Relaxed point defects in PtMgCdO4 (Cc)

Each is one defect in a periodic cell, named by the atoms that it adds and removes. Nearby atoms may have rearranged, and its site needn't be the most stable one. Unless it was free, the lattice is the bulk crystal's, which may come from another functional.

One interstitial Mg atom (Cd12Mg13O48Pt12, charge +2), loosely relaxed in r2SCAN:
85
Lattice="0 8.8409 0 8.8485 0 -0.017 -4.2506 0 -13.1058" pbc="T T T"
O 3.716 2.371 -13.07
O -0.714 6.79 -13.052
O -3.298 4.188 -12.979
O 1.097 8.63 -12.992
Cd 4.604 7.808 -11.946
Cd 0.979 4.18 -11.43
Mg -0.912 2.361 -11.233
O 3.553 4.167 -11.176
O -3.092 2.258 -11.09
O 1.117 6.606 -11.131
O -0.794 8.765 -11.132
Mg 3.517 2.101 -10.941
O -1.091 4.342 -10.873
Mg -3.171 4.375 -10.908
Mg -0.984 6.554 -10.93
Mg 1.296 8.754 -10.921
O 3.281 0.137 -10.822
O 1.146 2.065 -10.822
O -3.045 6.435 -10.734
Cd 2.582 5.542 -9.778
Cd -2.179 0.732 -9.695
O 1.314 0.163 -8.88
O 3.202 2.082 -8.904
O 5.775 4.568 -8.889
O -1.191 6.46 -8.886
Mg 3.342 0.03 -8.785
Pt 1.184 2.179 -8.802
Mg -1.04 4.419 -8.805
O -0.87 2.283 -8.704
O 1.079 4.234 -8.696
Pt 5.641 6.576 -8.733
O 3.621 6.801 -8.526
O 5.371 8.58 -8.518
Cd 4.472 3.339 -7.7
Cd 0.053 7.751 -7.681
O 1.019 2.383 -6.756
O -0.827 4.224 -6.751
O 5.443 6.792 -6.658
Pt -1.038 2.2 -6.602
Pt 1.195 4.433 -6.616
O 3.574 8.663 -6.632
Pt 5.593 0.003 -6.52
O -1.237 0.185 -6.463
O 5.793 2.013 -6.504
O 3.204 4.617 -6.468
O 1.38 6.442 -6.491
Pt 3.394 6.637 -6.512
Cd 2.277 1.069 -5.323
Cd 6.78 5.419 -5.349
O -1.171 2.116 -4.612
O 1.321 4.601 -4.633
O 5.775 0.216 -4.55
O 3.22 6.503 -4.524
Mg -1.004 0.037 -4.357
Mg 5.603 2.272 -4.373
Mg 3.407 4.444 -4.368
Mg 1.169 6.683 -4.363
O 5.407 4.263 -4.339
O 0.983 8.686 -4.298
O 3.519 2.377 -4.191
O -0.895 6.807 -4.228
Cd 0.119 3.34 -3.41
Cd 4.503 7.795 -3.403
Mg 5.563 4.414 -2.364
O 5.388 2.363 -2.324
O 3.515 4.23 -2.324
Pt 7.813 6.652 -2.262
O 0.969 6.769 -2.311
O 7.941 8.66 -2.315
Mg 1.137 8.817 -2.312
Pt 3.384 2.228 -2.214
O 3.236 0.171 -2.066
O 1.322 2.084 -2.055
O 7.706 4.603 -2.121
O 5.765 6.544 -2.096
Cd 6.604 1.039 -1.206
Cd 2.201 5.444 -1.199
O 5.8 4.619 -0.315
O 1.315 0.146 -0.186
O 7.619 6.444 -0.197
O 3.178 2.007 -0.109
Pt 7.801 4.392 -0.105
Pt 5.568 6.626 -0.082
Pt 3.335 8.806 -0.052
Pt 1.133 2.167 -0.039

One interstitial Cd atom (Cd13Mg12O48Pt12, charge +2), loosely relaxed in r2SCAN:
85
Lattice="0 8.8409 0 8.8485 0 -0.017 -4.2506 0 -13.1058" pbc="T T T"
O 3.7 2.409 -13.098
O -0.72 6.834 -13.052
O -3.317 4.248 -13.02
O 1.116 8.667 -12.992
Cd 4.44 7.687 -12.167
Cd 0.803 4.04 -11.612
O 3.558 4.265 -11.221
O 1.144 6.691 -11.161
O -3.263 2.363 -11.131
O -0.81 8.753 -11.12
Mg 3.487 2.211 -10.931
Mg -3.185 4.48 -10.919
Mg -0.931 6.601 -10.899
Mg 1.378 8.787 -10.902
O 3.468 0.171 -10.817
O 1.371 2.078 -10.761
Cd -1.008 2.193 -10.767
O -1.106 4.499 -10.81
O -3.027 6.588 -10.753
Cd -2.911 0.286 -10.468
Cd 2.512 5.567 -9.819
O 1.421 0.216 -8.867
O 3.31 2.114 -8.882
O 5.795 4.633 -8.904
O -1.157 6.52 -8.857
Mg 3.426 0.075 -8.726
Pt 1.289 2.24 -8.737
O 1.131 4.286 -8.652
Mg -1.004 4.498 -8.739
Pt 5.672 6.642 -8.728
O -0.752 2.381 -8.591
O 3.647 6.832 -8.562
O 5.499 8.659 -8.509
Cd 4.548 3.392 -7.677
Cd 0.066 7.864 -7.712
O 1.078 2.453 -6.701
O -0.788 4.289 -6.697
O 5.484 6.843 -6.674
Pt -0.983 2.263 -6.552
Pt 1.234 4.505 -6.592
O 3.64 8.72 -6.64
Pt 5.666 0.062 -6.516
O 5.853 2.067 -6.473
O 3.24 4.679 -6.476
O 1.414 6.516 -6.51
Pt 3.431 6.696 -6.532
O -1.173 0.249 -6.42
Cd 2.327 1.088 -5.322
Cd 6.785 5.48 -5.347
O -1.156 2.154 -4.556
O 1.356 4.677 -4.61
O 5.804 0.26 -4.541
O 3.249 6.561 -4.545
Mg 5.625 2.315 -4.37
O 5.414 4.304 -4.365
Mg 3.425 4.493 -4.382
Mg 1.198 6.744 -4.38
Mg -0.972 0.094 -4.345
O -0.866 6.869 -4.263
O 1.017 8.739 -4.277
O 3.539 2.423 -4.195
Cd 0.162 3.386 -3.42
Cd 4.502 7.863 -3.42
Mg 5.563 4.454 -2.402
Mg 1.155 0.018 -2.304
O 5.391 2.416 -2.324
O 3.524 4.273 -2.333
Pt 7.802 6.676 -2.314
O 0.959 6.81 -2.311
O 7.956 8.681 -2.3
Pt 3.391 2.271 -2.215
O 7.685 4.623 -2.173
O 3.246 0.219 -2.055
O 1.341 2.114 -2.06
O 5.745 6.571 -2.133
Cd 6.6 1.077 -1.245
Cd 2.216 5.49 -1.225
O 5.778 4.65 -0.356
O 7.561 6.426 -0.291
O 1.321 0.197 -0.131
O 3.174 2.059 -0.114
Pt 1.123 2.232 -0.058
Pt 7.779 4.411 -0.149
Pt 5.54 6.656 -0.108
Pt 3.35 0.017 -0.044

One interstitial Pt atom (Cd12Mg12O48Pt13, charge +4), loosely relaxed in r2SCAN:
85
Lattice="0 8.8409 0 8.8485 0 -0.017 -4.2506 0 -13.1058" pbc="T T T"
O 3.677 2.388 -13.086
O -0.731 6.837 -13.068
O -3.373 4.24 -13.02
O 1.113 8.647 -13
Cd 0.2 3.469 -11.927
Cd -3.565 8.506 -11.547
O 3.552 4.499 -11.224
O 1.305 6.703 -11.186
O -0.904 8.583 -11.155
O -3.399 2.214 -11.135
Mg 3.4 2.156 -10.993
Mg -3.155 4.339 -10.959
Pt 3.332 6.604 -10.981
O -1.215 4.597 -10.853
Mg -0.798 6.523 -10.914
Mg 1.182 8.834 -10.912
O 1.382 2.03 -10.788
O 3.26 8.668 -10.78
O -3.444 6.475 -10.729
Cd -1.942 1.124 -9.823
Cd 2.94 4.682 -9.116
O 1.35 0.199 -8.866
O 3.239 2.18 -8.921
O 5.593 4.596 -8.892
O -1.253 6.491 -8.905
Pt 1.186 2.203 -8.774
Mg -1.099 4.452 -8.828
Mg 3.373 0.075 -8.728
Pt 5.597 6.629 -8.748
O -0.827 2.369 -8.555
O 0.951 4.24 -8.619
O 3.58 6.799 -8.611
O 5.505 8.675 -8.631
Cd 0.04 7.762 -7.743
Cd 4.625 3.24 -7.482
O 1.017 2.413 -6.717
O -0.873 4.239 -6.675
O 5.444 6.808 -6.705
O 3.611 8.678 -6.669
Pt 5.646 -0.001 -6.552
Pt 1.137 4.459 -6.572
Pt 3.362 6.659 -6.553
Pt -1.008 2.206 -6.517
O 3.167 4.632 -6.541
O 1.353 6.472 -6.485
O -1.192 0.179 -6.439
O 5.859 1.971 -6.396
Cd 2.287 1.055 -5.341
Cd 6.726 5.466 -5.328
O 5.788 0.164 -4.577
O 1.338 4.631 -4.601
O 3.253 6.513 -4.574
O -1.151 2.086 -4.527
O 5.386 4.232 -4.368
Mg 3.391 4.452 -4.385
Mg 1.194 6.671 -4.36
Mg -1.001 0.042 -4.35
Mg 5.631 2.233 -4.326
O 0.991 8.661 -4.31
O 3.525 2.385 -4.226
O -0.903 6.789 -4.17
Cd 0.105 3.39 -3.395
Cd 4.498 7.8 -3.4
Mg 5.542 4.438 -2.364
Mg 1.172 0.019 -2.343
O 5.389 2.393 -2.313
O 3.502 4.274 -2.346
O 0.977 6.807 -2.299
O 7.98 8.672 -2.305
Pt 3.39 2.274 -2.249
Pt 7.843 6.697 -2.235
O 3.284 0.232 -2.092
O 1.354 2.152 -2.086
O 7.652 4.629 -2.139
O 5.771 6.538 -2.13
Cd 6.599 1.039 -1.234
Cd 2.203 5.467 -1.176
O 1.371 0.243 -0.311
O 5.698 4.608 -0.272
O 3.174 2.075 -0.185
O 7.544 6.421 -0.198
Pt 3.365 0.015 -0.08
Pt 1.117 2.242 -0.08
Pt 7.713 4.4 -0.138
Pt 5.515 6.628 -0.116

One interstitial Pt atom (Cd12Mg12O48Pt13, charge +2), loosely relaxed in r2SCAN:
85
Lattice="0 8.8409 0 8.8485 0 -0.017 -4.2506 0 -13.1058" pbc="T T T"
Pt 1.307 6.716 -13.101
O -3.309 4.26 -12.995
O -0.725 6.832 -12.995
Pt -0.996 8.833 -13.036
O 0.967 8.727 -12.888
Cd 0.261 3.458 -11.912
Cd 4.61 7.875 -11.869
O 3.101 0.498 -11.553
O 3.62 4.287 -11.159
O -3.399 2.335 -11.114
O 1.141 6.806 -11.088
O -0.888 8.653 -11.044
Mg -3.131 4.418 -10.916
Mg -0.96 6.577 -10.882
Mg 1.164 0.018 -10.818
Mg 3.45 2.323 -10.77
O -1.127 4.579 -10.836
O -3.071 6.512 -10.737
O 1.358 2.093 -10.639
Cd -2.096 1.135 -9.886
Cd 2.355 5.476 -9.904
O 5.805 4.609 -8.877
O 1.445 0.148 -8.834
O 3.278 1.991 -8.806
Mg -0.99 4.423 -8.829
O -1.18 6.469 -8.83
Pt 5.66 6.616 -8.762
Pt 1.243 2.177 -8.69
O -0.794 2.324 -8.558
O 1.101 4.213 -8.576
O 3.608 6.783 -8.606
O 5.492 8.666 -8.581
Mg 3.412 0.012 -8.539
Cd 4.545 3.36 -7.732
Cd 0.098 7.742 -7.715
O -0.815 4.214 -6.665
O 5.471 6.764 -6.684
O 1.034 2.358 -6.615
Pt 3.415 6.558 -6.566
O 3.625 8.604 -6.552
O -1.181 0.166 -6.452
O 5.823 1.99 -6.49
Pt -1.003 2.194 -6.53
Pt 1.207 4.39 -6.537
O 3.227 4.54 -6.458
O 1.403 6.394 -6.489
Pt 5.65 8.811 -6.542
Cd 2.352 1.149 -5.268
Cd 6.753 5.424 -5.318
O 3.214 6.298 -4.6
O 5.759 0.131 -4.52
O -1.147 2.022 -4.522
O 1.354 4.484 -4.539
Mg 5.682 2.28 -4.437
Mg 1.196 6.566 -4.351
Mg -0.798 8.82 -4.432
Mg 3.447 4.324 -4.297
O 1.193 8.593 -4.283
O 5.477 4.216 -4.203
O -0.83 6.77 -4.225
O 3.69 2.288 -4.043
Cd 4.117 7.792 -3.596
Cd 0.045 3.332 -3.282
O -0.764 8.673 -2.386
Cd 6.028 0.211 -2.283
O 1.023 6.747 -2.298
Mg 1.205 8.825 -2.271
O 3.59 4.226 -2.211
Mg 5.602 4.468 -2.238
Pt 7.863 6.686 -2.248
O 1.421 2.108 -2.052
O 7.659 4.682 -2.074
O 5.757 6.701 -2.076
O 3.306 0.188 -1.968
Pt 3.45 2.23 -2.048
O 5.507 2.317 -1.826
Cd 2.258 5.471 -1.121
O 8 2.596 -0.382
O 1.262 0.201 -0.157
O 5.768 4.74 -0.165
O 7.607 6.576 -0.15
Pt 7.788 4.532 -0.062
Pt 6.503 1.398 -0.041
O 3.124 2.033 -0.01
Pt 1.103 2.231 -0.022

One interstitial Pt atom (Cd12Mg12O48Pt13, charge +3, atomic moments summing to 1 μB), loosely relaxed in r2SCAN:
85
Lattice="0 8.8409 0 8.8485 0 -0.017 -4.2506 0 -13.1058" pbc="T T T"
O 3.674 2.378 -13.077
O -0.737 6.825 -13.063
O -3.369 4.234 -13.021
O 1.112 8.643 -13.002
Cd 0.199 3.465 -11.938
Cd -3.582 8.495 -11.553
O 3.549 4.49 -11.223
O 1.3 6.695 -11.189
O -3.399 2.214 -11.124
O -0.899 8.579 -11.147
Mg 3.4 2.165 -10.987
Mg -3.157 4.34 -10.958
Pt 3.326 6.593 -10.983
O -1.213 4.593 -10.852
Mg -0.795 6.52 -10.917
Mg 1.187 8.828 -10.913
O 1.382 2.027 -10.792
O 3.257 8.66 -10.765
O -3.447 6.47 -10.721
Cd -1.944 1.114 -9.82
Cd 2.936 4.711 -9.107
O 1.345 0.199 -8.866
O 3.24 2.181 -8.917
O 5.601 4.596 -8.884
O -1.246 6.5 -8.911
Pt 1.187 2.207 -8.778
Mg -1.098 4.46 -8.825
Mg 3.367 0.063 -8.714
Pt 5.594 6.632 -8.741
O -0.826 2.374 -8.568
O 0.954 4.242 -8.625
O 3.575 6.793 -8.558
O 5.497 8.677 -8.637
Cd 0.047 7.755 -7.72
Cd 4.615 3.254 -7.468
O 1.02 2.421 -6.724
O -0.864 4.249 -6.683
O 5.46 6.821 -6.698
O 3.621 8.685 -6.654
Pt 5.654 0.01 -6.555
Pt 1.145 4.468 -6.572
Pt -1.004 2.218 -6.525
O 3.175 4.639 -6.524
O 1.367 6.478 -6.477
Pt 3.383 6.666 -6.522
O -1.183 0.193 -6.447
O 5.864 1.982 -6.406
Cd 2.297 1.074 -5.324
Cd 6.743 5.473 -5.306
O 5.796 0.179 -4.58
O 1.338 4.633 -4.603
O -1.154 2.095 -4.538
O 3.237 6.513 -4.539
Mg -0.984 0.039 -4.36
O 5.389 4.244 -4.379
Mg 3.399 4.453 -4.372
Mg 1.187 6.694 -4.36
Mg 5.624 2.25 -4.331
O 1.004 8.688 -4.319
O 3.538 2.389 -4.229
O -0.88 6.814 -4.222
Cd 0.112 3.384 -3.4
Cd 4.504 7.809 -3.41
Mg 1.154 0.004 -2.353
Mg 5.537 4.429 -2.377
O 5.389 2.385 -2.315
O 3.5 4.263 -2.334
Pt 7.815 6.674 -2.266
O 0.963 6.795 -2.315
O 7.958 8.666 -2.329
Pt 3.385 2.26 -2.244
O 3.275 0.219 -2.084
O 1.342 2.14 -2.078
O 7.642 4.605 -2.145
O 5.747 6.524 -2.134
Cd 6.606 1.029 -1.247
Cd 2.188 5.475 -1.2
O 1.366 0.232 -0.306
O 5.701 4.602 -0.277
O 3.169 2.061 -0.169
O 7.55 6.422 -0.229
Pt 3.362 0.003 -0.076
Pt 1.113 2.234 -0.074
Pt 7.716 4.398 -0.144
Pt 5.518 6.622 -0.123

O in place of one Mg atom (Cd12Mg11O49Pt12, charge +2), loosely relaxed in r2SCAN:
84
Lattice="0 8.8409 0 8.8485 0 -0.017 -4.2506 0 -13.1058" pbc="T T T"
Pt -3.133 2.231 -13.103
O 3.697 2.395 -13.057
O -0.762 6.839 -13.101
O -3.33 4.252 -12.957
O 1.091 8.646 -13.007
Cd 4.587 7.855 -11.979
Cd 0.252 3.411 -11.854
O 3.541 4.21 -11.158
O -3.306 2.366 -11.094
Mg -1.022 6.745 -11.061
O 1.042 6.729 -11.124
O -0.801 8.722 -11.137
O 3.277 0.156 -10.854
Mg 3.475 2.148 -10.917
Mg -3.278 4.405 -10.857
Mg 1.285 8.805 -10.919
O -3.073 6.473 -10.808
O 1.383 2.05 -10.691
O -1.144 4.7 -10.68
Cd -2.037 1.134 -9.91
Cd 2.357 5.51 -9.944
O -0.794 4.99 -9.283
O -1.216 6.398 -9.001
Mg 3.46 -0.001 -8.87
O 1.381 0.148 -8.859
O 5.506 4.643 -8.918
O 3.285 2.028 -8.839
Pt 5.602 6.587 -8.825
Pt 1.299 2.154 -8.699
O 3.611 6.775 -8.616
O 5.579 8.647 -8.648
O -0.667 2.114 -8.504
O 1.436 4.1 -8.484
Cd 0.125 7.771 -7.667
Cd 4.491 3.335 -7.64
O 5.456 6.8 -6.743
O 3.631 8.667 -6.743
Pt 5.653 0.008 -6.608
O 1.105 2.342 -6.621
Pt 3.415 6.648 -6.567
O -1.184 0.165 -6.452
O 5.872 2.016 -6.518
Pt -0.957 2.203 -6.538
O -0.724 4.169 -6.544
Pt 1.244 4.394 -6.533
O 1.389 6.415 -6.494
O 3.238 4.632 -6.401
Cd 6.739 5.445 -5.36
Cd 2.403 0.961 -5.286
O 5.752 0.197 -4.615
O -1.178 2.106 -4.563
O 1.321 4.63 -4.565
O 3.244 6.551 -4.566
Mg 5.6 2.261 -4.36
Mg -1.019 0.02 -4.344
O 5.428 4.26 -4.298
Mg 3.431 4.479 -4.333
Mg 1.18 6.707 -4.345
O 0.978 8.699 -4.284
O 3.523 2.4 -4.186
O -0.9 6.791 -4.202
Cd 0.084 3.367 -3.354
Cd 4.523 7.808 -3.368
Mg 1.12 0.018 -2.287
O 5.383 2.365 -2.3
O 3.517 4.259 -2.288
Mg 5.563 4.414 -2.3
O 0.936 6.802 -2.297
O 7.914 8.659 -2.312
Pt 3.376 2.255 -2.203
Pt 7.781 6.652 -2.232
O 3.23 0.216 -2.068
O 7.655 4.616 -2.076
O 5.738 6.517 -2.062
O 1.327 2.13 -2.03
Cd 6.621 1.055 -1.171
Cd 2.153 5.465 -1.213
O 1.318 0.218 -0.165
O 5.709 4.596 -0.164
O 7.558 6.45 -0.16
O 3.179 2.084 -0.111
Pt 3.334 0.026 -0.039
Pt 7.741 4.405 -0.037
Pt 5.516 6.628 -0.033

O in place of one Mg atom (Cd12Mg11O49Pt12, charge -2), loosely relaxed in r2SCAN:
84
Lattice="0 8.8409 0 8.8485 0 -0.017 -4.2506 0 -13.1058" pbc="T T T"
O 3.631 2.319 -13.033
O -3.481 4.146 -13.042
O 1.14 8.688 -13.024
Cd 4.579 7.836 -11.97
O -1.358 4.791 -11.727
Cd 0.145 3.431 -11.64
O 1.139 6.747 -11.188
O -0.774 8.684 -11.178
O -3.301 2.313 -11.101
O 3.558 4.206 -11.15
Mg -0.922 6.565 -10.95
Mg 3.483 2.15 -10.882
Mg -3.161 4.42 -10.946
Mg 1.284 8.796 -10.913
O 3.281 0.149 -10.846
O -3.082 6.511 -10.791
O 1.389 2.044 -10.717
Cd -2.015 1.033 -9.889
Cd 2.272 5.445 -9.907
O 5.69 4.7 -8.985
O -0.371 5.969 -8.97
O -1.384 7.104 -8.98
O 1.375 0.111 -8.87
O 3.299 2.03 -8.83
Pt 5.557 6.676 -8.832
Mg 3.394 8.836 -8.839
Pt 1.272 2.137 -8.713
O 3.518 6.709 -8.577
O 5.431 8.731 -8.615
O -0.745 2.165 -8.54
O 1.291 4.117 -8.526
Cd 4.562 3.409 -7.781
Cd 0.223 7.749 -7.57
O 5.442 6.818 -6.732
O 3.586 8.649 -6.695
Pt 5.619 0.017 -6.582
O 1.078 2.313 -6.649
O 5.841 2.031 -6.494
Pt -0.979 2.175 -6.532
O -0.745 4.159 -6.547
Pt 1.246 4.365 -6.526
Pt 3.409 6.611 -6.533
O -1.211 0.136 -6.43
O 3.276 4.591 -6.415
O 1.411 6.371 -6.382
Cd 6.758 5.415 -5.407
Cd 2.342 0.984 -5.292
O 5.774 0.181 -4.577
O -1.174 2.056 -4.5
O 1.365 4.567 -4.517
O 3.272 6.503 -4.522
Mg 5.623 2.271 -4.366
O 5.429 4.274 -4.286
Mg 3.427 4.439 -4.338
Mg 1.209 6.606 -4.272
O 1.013 8.617 -4.26
Mg -0.992 8.83 -4.343
O 3.543 2.364 -4.208
O -0.878 6.749 -4.194
Cd 0.079 3.36 -3.352
Cd 4.526 7.789 -3.371
O 5.364 2.369 -2.308
O 3.472 4.254 -2.304
Mg 5.515 4.417 -2.285
O 7.97 8.605 -2.296
Mg 1.159 8.763 -2.262
Pt 3.35 2.242 -2.215
Pt 7.815 6.588 -2.218
O 1 6.679 -2.206
O 3.239 0.201 -2.093
O 1.298 2.055 -2.053
O 7.597 4.553 -2.081
O 5.764 6.507 -2.102
Cd 6.632 1.039 -1.245
Cd 2.287 5.372 -0.885
O 1.347 0.154 -0.164
O 5.646 4.617 -0.152
O 7.59 6.388 -0.163
Pt 3.373 0.041 -0.05
O 3.126 2.081 -0.147
Pt 5.549 6.645 -0.06
Pt 1.076 2.171 -0.01
Pt 7.662 4.339 -0.034
O 3.574 6.924 -0.013

O in place of one Mg atom (Cd12Mg11O49Pt12, charge +1, atomic moments summing to 0.9 μB), loosely relaxed in r2SCAN:
84
Lattice="0 8.8409 0 8.8485 0 -0.017 -4.2506 0 -13.1058" pbc="T T T"
Pt -3.134 2.231 -13.106
O 3.695 2.393 -13.055
O -0.766 6.837 -13.1
O -3.335 4.251 -12.957
O 1.09 8.645 -13.007
Cd 4.59 7.854 -11.978
Cd 0.255 3.41 -11.839
O 3.535 4.209 -11.158
O -3.303 2.364 -11.098
Mg -1.022 6.745 -11.056
O 1.045 6.724 -11.122
O -0.803 8.723 -11.138
O 3.277 0.152 -10.861
Mg 3.478 2.149 -10.905
Mg -3.282 4.402 -10.851
Mg 1.285 8.802 -10.913
O -3.072 6.474 -10.813
O 1.388 2.041 -10.7
O -1.15 4.702 -10.694
Cd -2.038 1.136 -9.896
Cd 2.361 5.503 -9.926
O -0.769 5.002 -9.304
O -1.228 6.418 -9.003
Mg 3.461 0.004 -8.865
O 1.382 0.131 -8.863
O 5.483 4.642 -8.933
O 3.301 2.018 -8.841
Pt 5.601 6.591 -8.823
Pt 1.3 2.148 -8.704
O 3.608 6.784 -8.615
O 5.568 8.661 -8.647
O -0.677 2.131 -8.519
O 1.435 4.101 -8.495
Cd 0.12 7.766 -7.669
Cd 4.497 3.332 -7.64
O 5.46 6.798 -6.743
O 3.628 8.668 -6.736
Pt 5.651 0.008 -6.606
O 1.107 2.343 -6.631
Pt 3.42 6.645 -6.567
O -1.186 0.153 -6.45
O 5.874 2.014 -6.51
Pt -0.955 2.195 -6.538
O -0.726 4.17 -6.549
Pt 1.249 4.397 -6.533
O 1.393 6.418 -6.49
O 3.251 4.631 -6.396
Cd 6.756 5.43 -5.367
Cd 2.396 0.973 -5.293
O 5.752 0.198 -4.606
O 3.244 6.55 -4.562
O -1.179 2.094 -4.542
O 1.33 4.636 -4.55
Mg 5.613 2.268 -4.36
Mg -1.017 0.028 -4.345
O 5.426 4.272 -4.295
Mg 3.43 4.477 -4.334
Mg 1.172 6.7 -4.346
O 0.984 8.695 -4.289
O 3.529 2.397 -4.186
O -0.911 6.801 -4.2
Cd 0.08 3.369 -3.369
Cd 4.523 7.807 -3.375
Mg 1.122 0.02 -2.294
O 5.386 2.37 -2.296
O 3.522 4.262 -2.283
Mg 5.565 4.417 -2.304
O 0.936 6.809 -2.291
O 7.921 8.666 -2.309
Pt 3.376 2.255 -2.201
Pt 7.777 6.655 -2.228
O 3.229 0.212 -2.069
O 7.652 4.614 -2.076
O 5.733 6.517 -2.059
O 1.326 2.127 -2.034
Cd 6.621 1.054 -1.176
Cd 2.146 5.459 -1.221
O 1.317 0.217 -0.168
O 5.704 4.595 -0.162
O 7.554 6.447 -0.154
O 3.178 2.083 -0.11
Pt 3.332 0.025 -0.039
Pt 7.735 4.403 -0.037
Pt 5.513 6.626 -0.03

O in place of one Mg atom (Cd12Mg11O49Pt12, charge -1, atomic moments summing to 0.9 μB), loosely relaxed in r2SCAN:
84
Lattice="0 8.8409 0 8.8485 0 -0.017 -4.2506 0 -13.1058" pbc="T T T"
O 3.63 2.32 -13.037
O -3.482 4.147 -13.044
O 1.137 8.689 -13.024
Cd 4.577 7.833 -11.975
Cd 0.144 3.426 -11.696
O -1.358 4.788 -11.715
O 1.132 6.757 -11.184
O -0.772 8.68 -11.169
O -3.31 2.32 -11.1
O 3.556 4.205 -11.149
Mg -3.162 4.418 -10.955
Mg -0.928 6.566 -10.968
Mg 3.479 2.149 -10.898
Mg 1.285 8.804 -10.925
O 3.281 0.15 -10.841
O -3.084 6.508 -10.779
O 1.381 2.057 -10.709
Cd -2.038 1.027 -9.92
Cd 2.281 5.462 -9.936
O 5.694 4.688 -8.976
O -0.341 5.959 -8.97
O 1.372 0.144 -8.867
O -1.362 7.058 -8.948
O 3.276 2.039 -8.826
Pt 5.563 6.66 -8.825
Mg 3.406 8.833 -8.847
Pt 1.268 2.147 -8.71
O 3.529 6.705 -8.583
O 5.445 8.715 -8.62
O -0.725 2.116 -8.525
O 1.321 4.107 -8.507
Cd 4.558 3.405 -7.768
Cd 0.233 7.777 -7.552
O 5.444 6.817 -6.727
O 3.59 8.647 -6.703
Pt 5.62 0.016 -6.586
O 1.081 2.314 -6.641
O 5.845 2.033 -6.502
Pt -0.975 2.18 -6.527
O -0.736 4.159 -6.522
Pt 1.243 4.363 -6.524
Pt 3.414 6.613 -6.535
O -1.211 0.155 -6.429
O 3.262 4.592 -6.414
O 1.411 6.372 -6.391
Cd 6.739 5.439 -5.381
Cd 2.357 0.972 -5.274
O 5.77 0.183 -4.583
O -1.172 2.07 -4.519
O 1.355 4.568 -4.539
O 3.271 6.507 -4.529
Mg 5.614 2.267 -4.361
O 5.427 4.266 -4.292
Mg 3.428 4.442 -4.332
Mg 1.209 6.614 -4.268
O 1.006 8.62 -4.266
Mg -0.996 8.831 -4.334
O 3.538 2.37 -4.209
O -0.874 6.752 -4.197
Cd 4.527 7.791 -3.362
Cd 0.083 3.359 -3.335
O 5.36 2.369 -2.309
O 3.467 4.253 -2.308
Mg 5.512 4.415 -2.283
O 7.967 8.604 -2.296
Mg 1.156 8.761 -2.259
Pt 3.346 2.241 -2.214
Pt 7.817 6.588 -2.22
O 0.999 6.677 -2.212
O 3.237 0.2 -2.088
O 1.295 2.052 -2.051
O 7.599 4.554 -2.083
O 5.763 6.507 -2.098
Cd 6.628 1.039 -1.246
Cd 2.284 5.374 -0.888
O 1.345 0.154 -0.16
O 5.648 4.619 -0.157
O 7.589 6.389 -0.165
O 3.123 2.079 -0.148
Pt 5.55 6.646 -0.058
Pt 3.37 0.041 -0.049
Pt 1.074 2.172 -0.012
Pt 7.662 4.339 -0.042
O 3.573 6.923 -0.014

O in place of one Cd atom (Cd11Mg12O49Pt12, charge -2), loosely relaxed in r2SCAN:
84
Lattice="0 8.8409 0 8.8485 0 -0.017 -4.2506 0 -13.1058" pbc="T T T"
O 3.651 2.372 -13.079
O -3.413 4.191 -13.063
O -0.707 6.894 -13.09
O 1.11 8.692 -12.99
Cd 4.593 7.788 -11.937
O -1.344 4.777 -11.574
O 3.552 4.237 -11.19
O 1.101 6.683 -11.154
O -3.361 2.345 -11.129
O -0.781 8.69 -11.131
Mg -3.245 4.429 -10.957
Mg -0.959 6.668 -10.97
O 3.305 0.145 -10.873
Mg 3.47 2.132 -10.922
Mg 1.311 8.815 -10.897
Cd 1.384 4.456 -10.838
O -3.026 6.497 -10.755
O 1.438 2.071 -10.647
O -0.73 3.798 -10.647
Cd -1.906 1.272 -10.01
O 5.881 4.587 -8.926
O -1.083 6.396 -8.939
Mg 3.492 8.777 -8.887
O 1.449 0.122 -8.831
O 3.332 1.997 -8.823
Pt 5.715 6.617 -8.791
Pt 1.322 2.142 -8.676
Mg -0.941 4.367 -8.73
O 5.63 8.673 -8.655
O 3.704 6.724 -8.604
O -0.722 2.273 -8.48
O 1.171 4.173 -8.542
Cd 4.505 3.424 -7.794
Cd 0.104 7.726 -7.766
O 5.54 6.818 -6.709
O 3.679 8.667 -6.74
Pt 5.696 0.028 -6.608
O 1.091 2.385 -6.572
O -0.766 4.241 -6.632
Pt 3.482 6.646 -6.591
O 5.865 2.047 -6.51
Pt -0.953 2.21 -6.483
Pt 1.269 4.437 -6.537
O 1.456 6.458 -6.485
O -1.133 0.184 -6.424
O 3.283 4.623 -6.431
Cd 2.402 0.978 -5.334
Cd 6.776 5.463 -5.313
O 5.796 0.208 -4.6
O 3.284 6.544 -4.552
O -1.165 2.106 -4.474
O 1.379 4.647 -4.535
Mg 5.62 2.282 -4.363
Mg -0.963 0.041 -4.327
O 5.439 4.284 -4.285
Mg 3.444 4.474 -4.348
Mg 1.242 6.689 -4.32
O 1.042 8.689 -4.253
O 3.551 2.39 -4.222
O -0.84 6.816 -4.208
Cd 4.536 7.822 -3.382
Cd 0.136 3.397 -3.349
O 5.378 2.368 -2.319
O 3.495 4.254 -2.327
Mg 5.533 4.419 -2.264
O 7.965 8.66 -2.293
Mg 1.16 8.805 -2.257
Pt 3.366 2.243 -2.208
Pt 7.825 6.643 -2.232
O 1.007 6.736 -2.243
O 3.245 0.202 -2.067
O 1.319 2.074 -2.063
O 7.628 4.608 -2.128
O 5.775 6.545 -2.104
Cd 6.608 1.056 -1.188
Cd 2.287 5.407 -1.009
O 1.323 0.171 -0.156
O 3.129 2.07 -0.159
O 5.691 4.642 -0.161
O 7.593 6.438 -0.188
Pt 7.706 4.384 -0.081
Pt 3.35 0.05 -0.028
Pt 1.098 2.197 -0.029
Pt 5.539 6.653 -0.046
